Relaxed structures: P42/mnm MgF2(110) on I4/mmm KrF2(101)

4 cells of MgF2(110) on 5 of KrF2(101), with [1-11] along [1-3-1]; the film is strained by +1.9% and −4.4% in the plane and +1.3% along its normal. The learned potential PET-MAD placed the film on the substrate, for up to three pairs of terminations. DFT then relaxed up to 6 Å on each side of the interface, with the rest of the substrate held and the rest of the film rigid, and the same atoms of each slab alone.

The interface (156 F, 30 Kr and 48 Mg atoms), relaxed in r2SCAN+rVV10:
234
Lattice="6.021 3.8118 0 -8.028 7.6236 0 0 0 56" pbc="T T F"
F -2.024 2.047 7.518
F 1.99 2.047 7.518
F -4.031 5.858 7.518
F -0.017 5.858 7.518
F -2.024 9.67 7.518
Kr -4.031 4.322 8.642
Kr -0.017 4.322 8.642
Kr 3.997 4.322 8.642
Kr -6.038 8.134 8.642
Kr -2.024 8.134 8.642
F -0.013 2.774 9.76
F 4.001 2.774 9.76
F -6.034 6.586 9.76
F -2.02 6.586 9.76
F 1.994 6.586 9.76
F -0.008 0.578 11.302
F -2.015 4.39 11.302
F 1.999 4.39 11.302
F -4.022 8.201 11.302
F -0.008 8.201 11.302
Kr -2.013 2.866 12.449
Kr 2.001 2.866 12.449
Kr -4.02 6.678 12.449
Kr -0.006 6.678 12.449
Kr -2.013 10.49 12.449
F 2.007 1.352 13.603
F -4.014 5.164 13.603
F 0 5.164 13.603
F 4.014 5.164 13.603
F -2.007 8.976 13.603
F 0 2.913 14.997
F 4.014 2.913 14.997
F -6.021 6.725 14.997
F -2.007 6.725 14.997
F 2.007 6.725 14.997
Kr 0 1.283 16.006
Kr -2.007 5.095 16.006
Kr 2.007 5.095 16.006
Kr -4.014 8.907 16.006
Kr 0 8.907 16.006
F -2.007 3.465 17.016
F 2.007 3.465 17.016
F -4.014 7.277 17.016
F 0 7.277 17.016
F -2.007 11.089 17.016
F -4.014 5.027 18.41
F 0 5.027 18.41
F 4.014 5.026 18.41
F -6.021 8.838 18.41
F -2.007 8.838 18.41
Kr 0 3.397 19.419
Kr 4.014 3.397 19.419
Kr -6.021 7.209 19.419
Kr -2.007 7.209 19.419
Kr 2.007 7.209 19.419
F 0 1.767 20.428
F -2.007 5.579 20.428
F 2.007 5.579 20.428
F -4.014 9.391 20.428
F 0 9.391 20.428
F -2.007 3.328 21.822
F 2.007 3.328 21.822
F -4.014 7.14 21.822
F 0 7.14 21.822
F -2.007 10.952 21.822
Kr 2.021 1.699 22.819
Kr 4.03 5.548 22.876
Kr -4.017 5.572 22.903
Kr 0.002 5.562 22.886
Kr -2.028 9.389 22.895
F -5.986 7.695 23.788
F 4.04 3.951 23.91
F -4.029 4.01 23.993
F 0.017 4.001 23.953
F -2.039 7.837 24.003
F 0.405 1.822 25.287
F 3.449 5.95 25.829
F -5.029 9.482 25.931
F -0.382 6.76 26.337
Kr -0.073 8.638 26.442
Kr 1.945 4.929 26.456
F -3.172 5.965 26.451
F -5.869 6.704 26.483
Kr -0.073 1.073 26.908
F 0.428 3.986 27.016
Kr -3.737 9.06 27.198
Kr -2.393 4.609 27.467
F -1.586 3.165 28.505
F 5.286 4.002 28.524
F -2.321 8.662 28.49
F 2.072 3.677 29.215
F -4.999 5.578 29.205
F 1.543 6.562 29.196
F -5.579 8.434 29.234
F -0.291 4.867 30.403
Mg 1.742 5.107 30.426
F 0.231 2.002 30.459
Mg 2.227 2.252 30.469
F -2.802 4.47 30.541
Mg -5.306 6.997 30.456
F -3.296 7.241 30.545
F -0.773 7.671 30.45
Mg 1.222 7.962 30.455
F -3.801 10.127 30.51
F -1.258 10.527 30.533
Mg -1.297 3.203 30.57
Mg 5.258 4.153 30.578
F 3.724 5.368 30.584
Mg -2.296 8.907 30.575
Mg -1.77 6.069 30.749
F 1.942 3.683 31.84
F -5.059 5.566 31.844
F 1.443 6.527 31.83
F -5.546 8.438 31.846
F -1.249 3.233 32.541
F 5.274 4.162 32.545
F -2.265 8.905 32.547
F -1.737 6.071 32.623
F 3.547 2.468 33.841
Mg 1.996 3.685 33.826
F -3.476 4.37 33.841
F 3.047 5.331 33.838
Mg -5.03 5.589 33.832
Mg 1.492 6.541 33.826
F -3.979 7.229 33.849
Mg -5.532 8.448 33.83
Mg -1.012 1.779 33.861
F 0.948 2.043 33.863
Mg -1.511 4.626 33.903
F 0.448 4.901 33.875
F -6.579 6.804 33.863
Mg -2.019 7.507 33.904
F -0.055 7.761 33.871
Mg -2.518 10.355 33.863
F -1.266 3.208 35.182
F 5.257 4.162 35.182
F -1.767 6.067 35.182
F -2.269 8.926 35.182
F 2 3.686 35.847
F -5.025 5.592 35.847
F 1.498 6.545 35.847
F -5.526 8.451 35.847
F 0.284 1.988 37.158
Mg 2.248 2.256 37.157
Mg -1.264 3.209 37.157
Mg 5.259 4.162 37.157
F -2.812 4.43 37.157
F -0.217 4.847 37.158
Mg 1.746 5.115 37.157
F 3.71 5.383 37.157
Mg -1.766 6.068 37.157
Mg -5.278 7.021 37.157
F -3.314 7.288 37.157
F -0.719 7.705 37.158
Mg 1.245 7.974 37.157
Mg -2.268 8.927 37.157
F -3.816 10.147 37.157
F -1.221 10.564 37.158
F 1.996 3.685 38.468
F -5.029 5.591 38.468
F 1.494 6.544 38.468
F -5.53 8.45 38.468
F -1.262 3.21 39.133
F 5.261 4.163 39.133
F -1.763 6.069 39.133
F -2.265 8.928 39.133
Mg -1.013 1.78 40.443
F 0.951 2.047 40.442
F 3.546 2.464 40.444
Mg 1.997 3.686 40.443
F -3.479 4.37 40.444
Mg -1.515 4.639 40.443
F 0.449 4.906 40.442
F 3.044 5.323 40.444
Mg -5.027 5.592 40.443
Mg 1.496 6.545 40.443
F -6.575 6.812 40.442
F -3.98 7.229 40.444
Mg -2.017 7.498 40.443
F -0.053 7.765 40.442
Mg -5.529 8.451 40.443
Mg -2.518 10.357 40.443
F -1.266 3.208 41.754
F 5.257 4.162 41.754
F -1.767 6.067 41.754
F -2.269 8.926 41.754
F 2 3.686 42.419
F -5.025 5.592 42.419
F 1.498 6.545 42.419
F -5.526 8.451 42.419
F 0.291 1.992 43.744
Mg 2.25 2.257 43.698
F -2.816 4.426 43.747
F -0.21 4.851 43.744
Mg 1.748 5.116 43.698
F 3.707 5.379 43.747
Mg -5.276 7.022 43.698
F -3.317 7.285 43.747
F -0.712 7.71 43.744
Mg 1.246 7.975 43.698
F -3.819 10.144 43.747
F -1.214 10.569 43.744
Mg -1.263 3.21 43.783
Mg 5.26 4.163 43.783
Mg -1.764 6.069 43.783
Mg -2.266 8.927 43.783
F 1.998 3.685 45.017
F -5.026 5.591 45.017
F 1.496 6.544 45.017
F -5.528 8.45 45.017
F -1.264 3.21 45.768
F 5.259 4.163 45.768
F -1.765 6.069 45.768
F -2.267 8.928 45.768
Mg 1.997 3.686 46.928
Mg -5.027 5.592 46.928
Mg 1.495 6.545 46.928
Mg -5.529 8.451 46.928
F 1.012 2.052 47.149
F 0.511 4.911 47.149
F -6.514 6.817 47.149
F 0.009 7.77 47.149
Mg -1.012 1.782 47.186
F 3.486 2.46 47.153
F -3.539 4.366 47.153
Mg -1.514 4.641 47.186
F 2.984 5.319 47.153
F -4.04 7.225 47.153
Mg -2.015 7.499 47.186
Mg -2.517 10.358 47.186
F -1.259 3.212 48.376
F 5.264 4.165 48.376
F -1.761 6.071 48.376
F -2.262 8.929 48.376

The strained slab of P42/mnm MgF2(110) alone (96 F and 48 Mg atoms), relaxed in r2SCAN+rVV10:
144
Lattice="6.021 3.8118 0 -8.028 7.6236 0 0 0 33.6" pbc="T T F"
F 1.996 3.692 7.226
F -5.029 5.598 7.226
F 1.494 6.551 7.226
F -5.53 8.457 7.226
Mg 2.244 2.262 8.402
Mg 1.743 5.121 8.402
Mg -5.282 7.027 8.402
Mg 1.241 7.98 8.402
F 0.22 1.989 8.457
F -2.756 4.441 8.461
F -0.281 4.848 8.457
F 3.767 5.394 8.461
F -3.258 7.3 8.462
F -0.783 7.707 8.457
F -3.76 10.159 8.462
F -1.285 10.566 8.456
Mg -1.268 3.215 8.663
Mg 5.255 4.168 8.663
Mg -1.769 6.074 8.663
Mg -2.271 8.933 8.663
F 1.992 3.691 9.835
F -5.033 5.597 9.835
F 1.49 6.55 9.835
F -5.534 8.456 9.835
F -1.265 3.215 10.581
F 5.258 4.168 10.581
F -1.767 6.074 10.581
F -2.268 8.933 10.581
Mg 1.995 3.692 11.816
Mg -5.03 5.598 11.816
Mg 1.493 6.551 11.816
Mg -5.531 8.457 11.816
Mg -1.016 1.786 11.899
F 0.943 2.049 11.861
F 3.548 2.475 11.857
F -3.476 4.381 11.857
Mg -1.517 4.645 11.899
F 0.442 4.908 11.861
F 3.046 5.334 11.857
F -6.583 6.814 11.861
F -3.978 7.24 11.857
Mg -2.019 7.503 11.899
F -0.06 7.767 11.861
Mg -2.521 10.362 11.899
F -1.268 3.215 13.183
F 5.255 4.168 13.183
F -1.77 6.074 13.183
F -2.271 8.932 13.183
F 1.998 3.692 13.848
F -5.027 5.598 13.848
F 1.496 6.551 13.848
F -5.529 8.457 13.848
F 0.282 1.994 15.159
Mg 2.246 2.263 15.158
Mg -1.266 3.216 15.158
Mg 5.256 4.169 15.158
F -2.815 4.436 15.158
F -0.22 4.853 15.159
Mg 1.744 5.122 15.158
F 3.708 5.389 15.158
Mg -1.768 6.075 15.158
Mg -5.28 7.027 15.158
F -3.316 7.295 15.158
F -0.721 7.712 15.159
Mg 1.242 7.98 15.158
Mg -2.27 8.934 15.158
F -3.818 10.154 15.158
F -1.223 10.571 15.159
F 1.993 3.691 16.468
F -5.031 5.597 16.468
F 1.492 6.55 16.468
F -5.533 8.456 16.468
F -1.264 3.216 17.134
F 5.259 4.169 17.134
F -1.766 6.075 17.134
F -2.267 8.934 17.134
Mg -1.015 1.786 18.444
F 0.948 2.054 18.443
F 3.543 2.471 18.445
Mg 1.995 3.692 18.444
F -3.481 4.377 18.445
Mg -1.517 4.645 18.444
F 0.447 4.912 18.443
F 3.042 5.329 18.445
Mg -5.03 5.598 18.444
Mg 1.493 6.551 18.444
F -6.578 6.818 18.443
F -3.983 7.235 18.445
Mg -2.019 7.504 18.444
F -0.055 7.771 18.443
Mg -5.531 8.457 18.444
Mg -2.521 10.363 18.444
F -1.268 3.215 19.754
F 5.255 4.168 19.754
F -1.77 6.074 19.754
F -2.271 8.932 19.754
F 1.998 3.692 20.419
F -5.027 5.598 20.419
F 1.496 6.551 20.419
F -5.529 8.457 20.419
F 0.289 1.998 21.745
Mg 2.248 2.263 21.699
F -2.818 4.432 21.747
F -0.213 4.857 21.745
Mg 1.746 5.122 21.699
F 3.705 5.385 21.747
Mg -5.279 7.028 21.699
F -3.32 7.291 21.747
F -0.714 7.716 21.745
Mg 1.244 7.981 21.699
F -3.822 10.15 21.747
F -1.216 10.575 21.745
Mg -1.265 3.216 21.784
Mg 5.258 4.169 21.784
Mg -1.767 6.075 21.784
Mg -2.268 8.934 21.784
F 1.996 3.691 23.018
F -5.029 5.597 23.018
F 1.494 6.55 23.018
F -5.53 8.456 23.018
F -1.266 3.216 23.769
F 5.257 4.169 23.769
F -1.768 6.075 23.769
F -2.269 8.934 23.769
Mg 1.995 3.693 24.928
Mg -5.03 5.598 24.928
Mg 1.493 6.551 24.928
Mg -5.531 8.457 24.928
F 1.01 2.059 25.15
F 0.508 4.918 25.15
F -6.516 6.824 25.15
F 0.007 7.776 25.15
Mg -1.014 1.788 25.187
F 3.483 2.466 25.153
F -3.541 4.372 25.153
Mg -1.516 4.647 25.187
F 2.982 5.325 25.153
F -4.043 7.231 25.153
Mg -2.018 7.506 25.187
Mg -2.52 10.364 25.187
F -1.261 3.218 26.377
F 5.261 4.171 26.377
F -1.763 6.077 26.377
F -2.265 8.936 26.377
